Relaxed structures from a DFT study of interstitial H near the interface of Si3N4 on Si(001)

They can include metastable forms and reference structures, such as a clean host or a free molecule. Learned potentials proposed many of the starting structures, and made any amorphous part.

A periodic cell (H19N72Si163, net moment 1 μB), relaxed in r2SCAN:
254
Lattice="11.5491 0 0 0 11.5491 0 0.5542 0.4135 28.1478" pbc="T T T"
N 6.868 3.541 0.028
N 11.405 5.044 0.104
Si 6.574 8.961 0.053
N 6.567 10.649 0.132
H 0.108 6.008 0.289
N 4.045 3.946 0.472
N 4.164 0.239 0.58
Si 9.72 0.466 0.813
Si 9.925 4.566 0.985
Si 9.727 8.476 0.977
Si 2.486 3.471 1.152
Si 5.649 3.803 1.217
Si 2.555 11.527 1.241
Si 2.822 7.721 1.317
Si 5.651 11.42 1.419
Si 5.217 7.832 1.541
Si 9.973 2.375 2.224
Si 2.129 5.664 2.344
Si 9.771 6.394 2.383
Si 5.89 5.808 2.511
Si 9.634 10.206 2.49
Si 5.999 1.919 2.579
Si 2.167 9.632 2.563
Si 2.271 1.809 2.706
Si 5.717 9.674 2.928
Si 8.041 2.154 3.726
Si 0.188 6.046 3.702
Si 0.206 2.14 3.79
Si 7.876 6.042 3.775
Si 0.107 9.869 3.76
Si 3.969 5.762 3.887
Si 7.825 9.834 3.95
Si 4.15 1.922 4.054
Si 3.837 9.718 4.212
Si 0.186 4.097 5.111
Si 7.931 4.066 5.118
Si 0.172 7.914 5.139
Si 0.173 0.205 5.183
Si 7.895 0.254 5.218
Si 7.853 7.875 5.243
Si 4.048 3.916 5.3
Si 3.949 7.686 5.316
Si 4.003 0.104 5.481
Si 9.83 4.038 6.515
Si 9.813 7.84 6.547
Si 9.817 0.15 6.581
Si 2.065 4.011 6.563
Si 6.021 4.01 6.559
Si 2.022 7.826 6.613
Si 5.929 7.819 6.597
Si 2.015 0.178 6.68
Si 6.009 0.158 6.667
Si 9.821 2.113 7.894
Si 9.814 5.929 7.929
Si 9.808 9.747 7.943
Si 2.041 2.124 7.977
Si 5.973 2.111 7.961
Si 2.055 5.91 7.958
Si 5.968 5.91 7.954
Si 2.068 9.746 7.972
Si 5.968 9.736 7.967
Si 4.01 2.114 9.283
Si 7.914 2.087 9.276
Si 11.688 2.112 9.336
Si 4.01 5.926 9.282
Si 7.889 5.921 9.303
Si 11.709 5.904 9.332
Si 4.019 9.746 9.302
Si 7.883 9.712 9.325
Si 11.715 9.72 9.346
Si 7.89 3.997 10.647
Si 4.016 11.7 10.598
Si 7.892 11.693 10.601
Si 11.716 11.692 10.627
Si 4.006 4.027 10.661
Si 11.714 4.02 10.723
Si 4.016 7.817 10.693
Si 7.866 7.8 10.727
Si 11.722 7.79 10.737
Si 5.951 11.722 11.926
Si 5.951 4.009 11.98
Si 9.776 3.999 12.041
Si 9.799 11.629 11.97
Si 2.103 11.716 11.963
Si 2.113 4.033 12.068
Si 2.115 7.792 12.106
Si 5.918 7.79 12.095
Si 9.787 7.759 12.092
Si 9.802 2.016 13.27
Si 5.889 2.086 13.3
Si 2.065 9.809 13.332
Si 5.96 9.828 13.299
Si 2.139 2.07 13.352
Si 9.809 9.721 13.37
Si 5.921 5.82 13.476
Si 9.751 5.848 13.505
Si 2.141 5.88 13.563
Si 7.849 1.983 14.536
Si 11.724 1.979 14.604
Si 4.016 9.988 14.602
Si 7.865 9.709 14.683
Si 11.725 9.74 14.748
Si 4.029 2.166 14.776
Si 7.809 5.808 14.898
Si 11.692 5.824 14.857
Si 4.084 5.818 15.013
Si 4.289 8.071 15.825
Si 7.842 11.685 15.939
Si 3.993 0.276 16.134
Si 7.863 3.717 16.075
Si 11.701 3.776 16.078
Si 7.801 7.834 16.149
Si 11.756 7.806 16.131
Si 11.645 11.698 16.059
Si 4.004 3.796 16.552
Si 2.413 7.421 16.878
H 9.708 9.745 17.1
Si 9.674 0.671 17.293
Si 9.792 3.152 17.288
Si 9.762 8.261 17.336
Si 1.984 0.383 17.438
Si 6.01 11.68 17.395
Si 5.931 8.476 17.454
Si 6.167 3.202 17.644
Si 1.794 3.412 17.735
N 5.999 10.092 18.176
H 3.034 10.081 18.413
N 2.139 10.552 18.448
N 6.277 1.53 18.469
N 1.608 1.776 18.501
N 2.836 7.391 18.542
N 5.705 7.339 18.749
H 6.413 6.609 18.772
N 9.804 4.021 18.872
N 6.643 4.329 18.945
N 1.317 4.63 18.939
H 11.674 7.367 18.877
H 6.681 10.055 18.944
Si 4.234 6.813 19.431
Si 9.934 11.196 19.422
N 4.021 5.095 19.459
Si 1.433 7.47 19.537
N 11.155 9.941 19.505
Si 9.848 8.754 19.641
Si 8.225 4.084 19.67
Si 11.326 4.316 19.759
Si 1.248 10.263 19.891
Si 0.781 1.454 20.081
N 8.758 10.11 20.135
N 10.664 0.952 20.195
Si 6.426 1.69 20.227
Si 5.369 4.294 20.2
H 10.033 1.737 20.318
Si 2.449 4.967 20.279
N 1.796 8.844 20.53
N 7.831 2.638 20.62
N 5.109 2.703 20.709
N 0.515 3.011 20.668
N 1.755 6.435 20.821
H 3.99 10.305 20.914
N 1.521 11.635 20.942
N 9.297 7.794 20.995
N 8.391 5.075 21.082
H 6.115 8.653 21.098
N 4.196 7.194 21.195
N 10.952 5.13 21.274
N 6.014 0.579 21.528
H 6.533 5.777 21.616
Si 2.631 7.785 21.551
Si 8.351 9.245 21.61
N 5.785 5.097 21.678
Si 9.589 6.186 21.684
N 3.073 4.431 21.825
N 6.624 9.246 21.752
N 3.988 10.45 21.925
Si 8.305 3.617 21.996
Si 11.255 3.549 22.056
Si 4.905 1.816 22.178
Si 4.298 5.72 22.226
Si 5.708 10.599 22.317
Si 2.653 11.535 22.292
N 3.194 1.624 22.4
N 9.797 2.82 22.383
H 11.604 8.85 22.553
Si 2.513 3.153 22.848
H 11.049 11.603 22.815
N 11.323 8.016 23.057
N 2.432 8.123 23.134
N 0.828 3.083 23.223
N 8.975 9.567 23.238
N 9.298 6.447 23.421
N 7.998 3.836 23.71
N 5.461 2.06 23.832
Si 9.829 8.112 23.837
N 10.905 11.545 23.823
N 8.237 0.972 23.865
Si 9.117 2.445 23.904
N 4.231 5.975 23.928
Si 1.121 7.466 23.939
N 2.117 10.874 23.856
N 6.07 10.847 24.023
N 1.367 5.824 24.102
Si 9.24 11.106 24.186
H 4.452 7.945 24.257
Si 2.688 9.28 24.349
N 3.093 3.564 24.387
Si 6.606 0.907 24.46
H 0.606 5.315 24.544
Si 8.4 5.352 24.483
N 4.321 8.844 24.712
Si 11.995 2.774 24.845
Si 2.834 5.237 24.76
Si 0.802 11.566 24.8
N 7.052 6.324 24.894
Si 5.505 5.661 25.031
N 10.288 2.539 25.073
Si 4.475 2.82 25.078
N 1.419 8.461 25.342
Si 5.578 9.79 25.305
N 1.296 1.515 25.545
N 10.108 8.417 25.562
N 5.249 4.16 25.803
N 11.955 4.114 25.909
N 8.817 10.857 25.861
N 9.123 4.908 26.015
N 6.59 1.032 26.204
N 11.882 10.737 26.166
N 3.933 1.751 26.32
Si 10.316 3.748 26.254
N 6.996 8.857 26.291
Si 11.673 9.056 26.275
Si 8.83 9.244 26.361
N 2.822 5.365 26.501
Si 6.78 7.094 26.455
N 4.762 10.6 26.534
N 5.204 6.539 26.583
Si 2.313 1.737 26.948
Si 8.012 0.404 27.043
Si 5.046 0.656 27.009
H 4.058 10.056 27.014
Si 4.451 5.083 27.083
Si 1.424 4.597 27.17
H 10.265 3.267 27.632
Si 8.59 5.097 27.686
N 7.801 6.598 27.699
Si 12.006 11.09 27.843
N 9.048 1.34 27.911
N 2.063 3.2 27.943
H 2.997 8.31 28.033
N 11.618 9.257 28.041
N 2.046 11.899 27.998
H 7.765 2.988 28.121
H 8.399 7.325 28.082
N 8.856 9.015 28.07

A periodic cell (H19N72Si163, charge +1), relaxed in HSE06:
254
Lattice="11.5491 0 0 0 11.5491 0 0.5542 0.4135 28.1478" pbc="T T T"
N 6.868 3.531 0.032
Si 6.559 8.944 0.042
N 11.411 5.008 0.105
N 6.545 10.631 0.116
H 0.104 5.976 0.272
N 4.047 3.939 0.468
N 4.155 0.22 0.572
Si 9.709 0.449 0.806
Si 9.927 4.547 0.982
Si 9.717 8.468 0.969
Si 2.492 3.461 1.148
Si 5.648 3.799 1.216
Si 2.549 11.519 1.238
Si 2.819 7.723 1.345
Si 5.641 11.409 1.412
Si 5.212 7.828 1.557
Si 9.963 2.362 2.219
Si 2.129 5.658 2.346
Si 9.773 6.386 2.372
Si 5.89 5.804 2.513
Si 9.632 10.202 2.485
Si 5.991 1.913 2.576
Si 2.169 9.639 2.582
Si 2.269 1.804 2.706
Si 5.716 9.676 2.932
Si 8.034 2.157 3.725
Si 0.186 6.051 3.699
Si 0.199 2.146 3.787
Si 7.878 6.048 3.773
Si 0.101 9.881 3.768
Si 3.968 5.769 3.887
Si 7.825 9.847 3.954
Si 4.147 1.928 4.056
Si 3.841 9.735 4.225
Si 0.179 4.106 5.108
Si 7.928 4.076 5.115
Si 0.167 7.923 5.139
Si 0.162 0.222 5.193
Si 7.892 0.269 5.226
Si 7.852 7.885 5.24
Si 4.046 3.925 5.301
Si 3.948 7.697 5.316
Si 4.004 0.123 5.497
Si 9.825 4.056 6.516
Si 9.807 0.177 6.6
Si 2.06 4.029 6.559
Si 6.019 4.03 6.558
Si 2.019 7.844 6.61
Si 5.929 7.837 6.595
Si 9.808 7.857 6.55
Si 2.009 0.202 6.687
Si 6.012 0.185 6.684
Si 9.807 2.148 7.914
Si 9.808 5.948 7.933
Si 9.802 9.766 7.948
Si 5.974 2.147 7.977
Si 2.034 2.154 7.983
Si 2.049 5.929 7.955
Si 5.965 5.93 7.954
Si 2.063 9.766 7.97
Si 5.969 9.753 7.97
Si 7.905 2.149 9.314
Si 11.681 2.15 9.345
Si 4.004 2.154 9.288
Si 7.882 5.947 9.308
Si 11.705 5.93 9.333
Si 4.005 5.954 9.278
Si 7.88 9.737 9.335
Si 11.712 9.743 9.347
Si 4.015 9.773 9.299
Si 4.011 0.184 10.587
Si 7.885 0.182 10.597
Si 11.713 0.174 10.619
Si 3.993 4.069 10.673
Si 7.872 4.065 10.711
Si 11.701 4.059 10.737
Si 4.01 7.844 10.69
Si 7.866 7.817 10.734
Si 11.726 7.815 10.739
Si 5.942 0.222 11.915
Si 2.1 0.202 11.95
Si 5.906 4.082 12.038
Si 9.794 11.674 11.956
Si 2.1 4.08 12.08
Si 9.783 4.068 12.092
Si 2.118 7.83 12.115
Si 5.91 7.825 12.093
Si 9.794 7.779 12.096
Si 2.133 2.106 13.335
Si 5.866 2.123 13.309
Si 9.789 2.053 13.268
Si 9.804 9.757 13.333
Si 2.083 9.854 13.326
Si 5.965 9.868 13.267
Si 2.132 5.925 13.585
Si 5.868 5.911 13.553
Si 9.792 5.92 13.589
Si 7.833 2.015 14.532
Si 11.72 2.03 14.579
Si 7.867 9.735 14.643
Si 4.05 10.021 14.584
Si 11.711 9.777 14.698
Si 4.003 2.2 14.777
Si 7.797 5.843 14.913
Si 11.757 5.916 14.971
Si 4.009 5.911 15.102
Si 7.847 11.694 15.913
Si 4.106 8.199 15.968
Si 11.659 11.726 15.997
Si 4.007 0.3 16.123
Si 7.859 3.742 16.076
Si 11.723 3.789 16.092
Si 7.768 7.882 16.123
Si 11.851 7.971 16.223
Si 3.991 3.805 16.562
Si 9.694 0.698 17.232
H 9.634 9.811 17.155
Si 9.798 3.17 17.273
Si 9.749 8.311 17.257
Si 5.908 8.529 17.44
Si 2.343 8.678 17.394
Si 6.031 11.725 17.374
Si 1.988 11.791 17.401
Si 6.168 3.227 17.642
Si 1.813 3.311 17.729
N 6.071 10.149 18.181
N 2.071 10.244 18.265
N 1.632 1.642 18.48
N 6.288 1.559 18.45
N 2.762 7.431 18.544
N 5.625 7.439 18.757
N 9.811 3.994 18.869
N 6.654 4.332 18.944
N 1.342 4.526 18.942
H 11.572 7.216 18.926
H 5.471 10.134 19.003
H 6.439 6.921 19.065
Si 9.984 11.179 19.319
N 4.022 5.102 19.431
Si 4.169 6.833 19.407
Si 1.365 7.333 19.547
N 11.103 9.876 19.526
Si 9.85 8.654 19.564
H 7.8 10.128 19.562
Si 8.231 4.069 19.665
Si 11.338 4.242 19.755
Si 1.245 10.146 19.815
Si 0.804 1.37 20.045
N 8.706 10.075 20.045
N 10.682 0.871 20.196
Si 6.424 1.708 20.208
Si 5.376 4.304 20.182
Si 2.479 4.89 20.262
H 10.066 1.659 20.359
N 7.835 2.629 20.611
N 1.652 8.729 20.555
N 5.111 2.707 20.696
N 0.512 2.923 20.654
N 1.757 6.33 20.82
N 1.597 11.534 20.815
H 3.97 10.179 20.918
N 9.293 7.77 20.969
N 8.404 5.058 21.079
N 4.17 7.171 21.186
H 6.078 8.534 21.234
N 10.962 5.064 21.264
N 6.005 0.566 21.489
Si 2.588 7.714 21.54
H 6.553 5.753 21.621
N 5.787 5.097 21.659
Si 9.614 6.141 21.691
Si 8.359 9.155 21.65
N 6.642 9.252 21.685
N 3.103 4.37 21.805
N 4.003 10.4 21.91
Si 11.261 3.482 22.044
Si 8.317 3.593 21.989
Si 4.897 1.798 22.155
Si 4.293 5.691 22.213
Si 2.661 11.479 22.245
Si 5.713 10.594 22.297
N 3.184 1.576 22.356
N 9.795 2.771 22.369
H 11.613 8.761 22.519
Si 2.516 3.107 22.834
H 11.029 11.58 22.811
N 11.319 7.944 23.04
N 2.42 8.078 23.121
N 0.834 3.043 23.212
N 8.999 9.537 23.217
N 9.287 6.424 23.413
N 8.012 3.81 23.695
N 5.451 2.025 23.811
Si 9.843 8.073 23.843
N 2.097 10.842 23.806
N 10.897 11.525 23.818
N 8.234 0.946 23.859
Si 9.121 2.415 23.898
N 4.229 5.94 23.913
Si 1.119 7.42 23.943
N 6.072 10.817 24
N 1.375 5.781 24.103
Si 9.24 11.091 24.193
H 4.426 7.914 24.271
Si 2.672 9.254 24.319
Si 6.599 0.879 24.45
N 3.092 3.52 24.371
Si 8.396 5.321 24.483
H 0.622 5.271 24.558
N 4.306 8.831 24.69
Si 12.002 2.749 24.84
Si 2.843 5.192 24.753
Si 0.805 11.546 24.782
N 7.047 6.292 24.884
Si 5.5 5.632 25.021
N 10.294 2.523 25.059
Si 4.474 2.783 25.07
N 1.403 8.443 25.32
Si 5.569 9.766 25.293
N 1.305 1.487 25.532
N 10.102 8.403 25.551
N 5.239 4.132 25.787
N 11.958 4.085 25.905
N 8.804 10.829 25.851
N 9.123 4.885 26.007
N 6.582 1.004 26.187
N 11.891 10.72 26.15
N 3.933 1.718 26.31
Si 10.316 3.724 26.251
N 6.986 8.833 26.277
Si 11.667 9.046 26.265
Si 6.774 7.068 26.444
Si 8.818 9.221 26.358
N 2.823 5.33 26.489
N 4.758 10.574 26.521
N 5.199 6.508 26.562
Si 2.317 1.712 26.945
Si 5.045 0.625 27.005
H 4.048 10.032 26.991
Si 8.002 11.931 27.038
Si 4.448 5.053 27.073
Si 1.428 4.565 27.167
H 10.253 3.237 27.628
Si 8.59 5.081 27.681
N 7.798 6.581 27.686
Si 11.997 11.079 27.832
N 9.039 1.314 27.9
N 2.076 3.175 27.938
N 11.6 9.253 28.024
N 2.037 11.882 27.997
H 7.761 2.978 28.126
H 8.386 7.312 28.072
H 2.997 8.321 28.062
N 8.841 8.998 28.062

A periodic cell (H19N72Si163, net moment 1 μB), relaxed in HSE06:
254
Lattice="11.5491 0 0 0 11.5491 0 0.5542 0.4135 28.1478" pbc="T T T"
N 6.873 3.541 0.037
Si 6.565 8.954 0.041
N 11.414 5.024 0.125
N 6.553 10.64 0.129
H 0.09 5.998 0.278
N 4.049 3.953 0.476
N 4.158 0.236 0.58
Si 9.71 0.459 0.816
Si 9.926 4.557 0.989
Si 9.722 8.479 0.969
Si 2.495 3.471 1.153
Si 5.651 3.804 1.218
Si 2.552 11.527 1.24
Si 2.825 7.718 1.339
Si 5.643 11.413 1.417
Si 5.218 7.829 1.552
Si 9.967 2.368 2.225
Si 2.132 5.657 2.35
Si 9.775 6.392 2.379
Si 5.894 5.805 2.515
Si 9.635 10.203 2.491
Si 5.995 1.914 2.577
Si 2.173 9.634 2.571
Si 2.274 1.808 2.707
Si 5.717 9.672 2.931
Si 8.039 2.149 3.727
Si 0.19 6.042 3.702
Si 0.205 2.138 3.789
Si 7.881 6.04 3.777
Si 0.109 9.866 3.761
Si 3.972 5.759 3.889
Si 7.827 9.833 3.952
Si 4.152 1.919 4.057
Si 3.84 9.719 4.218
Si 0.186 4.094 5.112
Si 7.933 4.063 5.118
Si 0.175 7.911 5.139
Si 0.174 0.203 5.182
Si 7.898 0.252 5.22
Si 7.856 7.873 5.243
Si 4.052 3.914 5.303
Si 3.953 7.684 5.315
Si 4.007 0.104 5.486
Si 9.832 4.033 6.516
Si 9.817 7.838 6.547
Si 9.82 0.147 6.582
Si 2.067 4.008 6.563
Si 6.025 4.008 6.56
Si 2.026 7.824 6.612
Si 5.932 7.817 6.596
Si 2.016 0.177 6.681
Si 6.014 0.156 6.67
Si 9.825 2.108 7.896
Si 9.817 5.926 7.928
Si 9.813 9.744 7.944
Si 2.043 2.122 7.978
Si 5.977 2.109 7.963
Si 2.058 5.908 7.958
Si 5.973 5.909 7.954
Si 2.071 9.744 7.971
Si 5.973 9.733 7.968
Si 4.013 2.111 9.284
Si 7.918 2.082 9.277
Si 11.691 2.109 9.338
Si 4.014 5.925 9.28
Si 7.894 5.92 9.303
Si 11.713 5.902 9.332
Si 4.022 9.743 9.303
Si 7.888 9.709 9.326
Si 11.72 9.716 9.347
Si 7.898 3.993 10.643
Si 4.02 11.697 10.599
Si 7.895 11.687 10.605
Si 11.719 11.689 10.628
Si 4.011 4.025 10.659
Si 11.72 4.019 10.721
Si 4.021 7.814 10.693
Si 7.872 7.798 10.729
Si 11.727 7.787 10.739
Si 5.952 11.716 11.93
Si 5.959 4.003 11.973
Si 9.782 3.997 12.039
Si 9.803 11.627 11.973
Si 2.105 11.713 11.963
Si 2.119 4.031 12.067
Si 2.121 7.788 12.108
Si 5.924 7.789 12.095
Si 9.793 7.758 12.096
Si 9.81 2.016 13.269
Si 2.145 2.068 13.349
Si 5.896 2.083 13.298
Si 2.067 9.807 13.332
Si 5.96 9.822 13.307
Si 9.81 9.721 13.376
Si 5.941 5.813 13.466
Si 9.76 5.843 13.504
Si 2.151 5.876 13.565
Si 7.857 1.985 14.532
Si 11.732 1.978 14.603
Si 4.012 9.978 14.608
Si 7.867 9.708 14.69
Si 4.035 2.159 14.771
Si 11.729 9.742 14.75
Si 7.82 5.804 14.899
Si 11.698 5.818 14.856
Si 4.109 5.799 14.994
Si 4.273 8.049 15.825
Si 7.85 11.691 15.937
Si 4.005 0.274 16.136
Si 7.864 3.71 16.078
Si 11.703 3.772 16.081
Si 7.799 7.83 16.149
Si 11.746 7.803 16.127
Si 11.668 11.702 16.063
Si 4.006 3.789 16.547
Si 2.395 7.349 16.873
H 9.717 9.76 17.083
Si 9.689 0.667 17.282
Si 9.794 3.145 17.292
Si 9.761 8.275 17.335
Si 5.921 8.473 17.447
Si 6.022 11.681 17.394
Si 2.007 0.402 17.455
Si 6.167 3.194 17.65
Si 1.796 3.413 17.74
H 2.684 9.822 18.127
N 6.039 10.088 18.149
N 6.277 1.531 18.472
N 1.618 1.783 18.51
N 2.815 7.394 18.54
N 2.202 10.622 18.516
N 5.683 7.34 18.74
H 6.389 6.611 18.77
N 9.8 4.015 18.872
N 6.638 4.326 18.945
N 1.313 4.626 18.944
H 11.658 7.358 18.871
H 6.734 10.046 18.901
Si 4.217 6.815 19.432
Si 9.951 11.186 19.406
N 4.012 5.096 19.456
Si 1.415 7.464 19.54
N 11.168 9.928 19.499
Si 9.858 8.752 19.644
Si 8.22 4.083 19.672
Si 11.319 4.31 19.761
Si 1.257 10.274 19.905
Si 0.783 1.456 20.08
N 8.777 10.107 20.131
N 10.672 0.95 20.172
Si 6.421 1.702 20.23
Si 5.364 4.297 20.199
H 10.037 1.728 20.31
Si 2.445 4.968 20.28
N 1.777 8.835 20.528
N 7.826 2.647 20.624
N 5.105 2.709 20.714
N 0.511 3.011 20.67
N 1.746 6.431 20.823
H 3.985 10.339 20.908
N 9.301 7.798 20.999
N 1.514 11.644 20.953
N 8.389 5.079 21.081
H 6.128 8.678 21.085
N 4.183 7.192 21.191
N 10.944 5.125 21.274
N 6.012 0.593 21.532
Si 2.621 7.783 21.547
H 6.531 5.777 21.609
Si 8.359 9.254 21.607
N 5.779 5.105 21.67
Si 9.585 6.188 21.688
N 6.633 9.268 21.742
N 3.072 4.434 21.823
N 3.988 10.466 21.92
Si 8.308 3.621 21.996
Si 11.251 3.549 22.057
Si 4.904 1.821 22.183
Si 4.291 5.721 22.22
Si 5.708 10.612 22.314
Si 2.654 11.545 22.294
N 3.193 1.633 22.402
N 9.794 2.816 22.38
H 11.604 8.823 22.54
Si 2.51 3.159 22.848
H 11.042 11.61 22.825
N 11.32 8.003 23.06
N 2.425 8.128 23.13
N 0.827 3.095 23.224
N 8.98 9.574 23.235
N 9.286 6.454 23.422
N 8.007 3.839 23.708
N 5.458 2.059 23.837
Si 9.826 8.116 23.832
N 10.898 11.557 23.83
N 8.237 0.977 23.878
Si 9.12 2.447 23.905
N 4.23 5.974 23.925
Si 1.121 7.467 23.944
N 2.109 10.883 23.852
N 6.071 10.848 24.022
N 1.375 5.828 24.119
Si 9.237 11.109 24.192
H 4.435 7.953 24.263
Si 2.678 9.291 24.341
N 3.088 3.561 24.39
Si 6.603 0.906 24.464
Si 8.4 5.353 24.485
H 0.618 5.319 24.565
N 4.31 8.856 24.708
Si 12.001 2.784 24.847
Si 2.84 5.234 24.766
Si 0.798 11.575 24.8
N 7.048 6.314 24.902
Si 5.499 5.66 25.032
N 10.295 2.555 25.068
Si 4.47 2.815 25.082
N 1.411 8.475 25.334
Si 5.574 9.793 25.302
N 1.296 1.52 25.548
N 10.103 8.426 25.555
N 5.236 4.161 25.802
N 11.958 4.118 25.916
N 8.806 10.854 25.863
N 9.125 4.915 26.017
N 6.584 1.027 26.206
N 11.878 10.747 26.165
N 3.931 1.744 26.321
Si 10.317 3.755 26.256
N 6.991 8.853 26.291
Si 11.663 9.07 26.266
Si 8.824 9.244 26.36
N 2.822 5.362 26.507
Si 6.777 7.088 26.456
N 4.765 10.594 26.538
N 5.2 6.535 26.579
Si 8.004 0.398 27.047
Si 5.045 0.649 27.011
Si 2.314 1.735 26.951
H 4.051 10.052 27.003
Si 4.449 5.08 27.085
Si 1.43 4.59 27.178
H 10.249 3.257 27.631
Si 8.589 5.098 27.687
N 7.793 6.597 27.705
Si 11.998 11.093 27.842
N 9.037 1.329 27.92
N 2.075 3.197 27.947
N 11.606 9.266 28.031
N 2.037 11.901 28.003
H 7.77 2.989 28.13
H 8.393 7.326 28.077
H 2.995 8.307 28.058
N 8.848 9.009 28.066
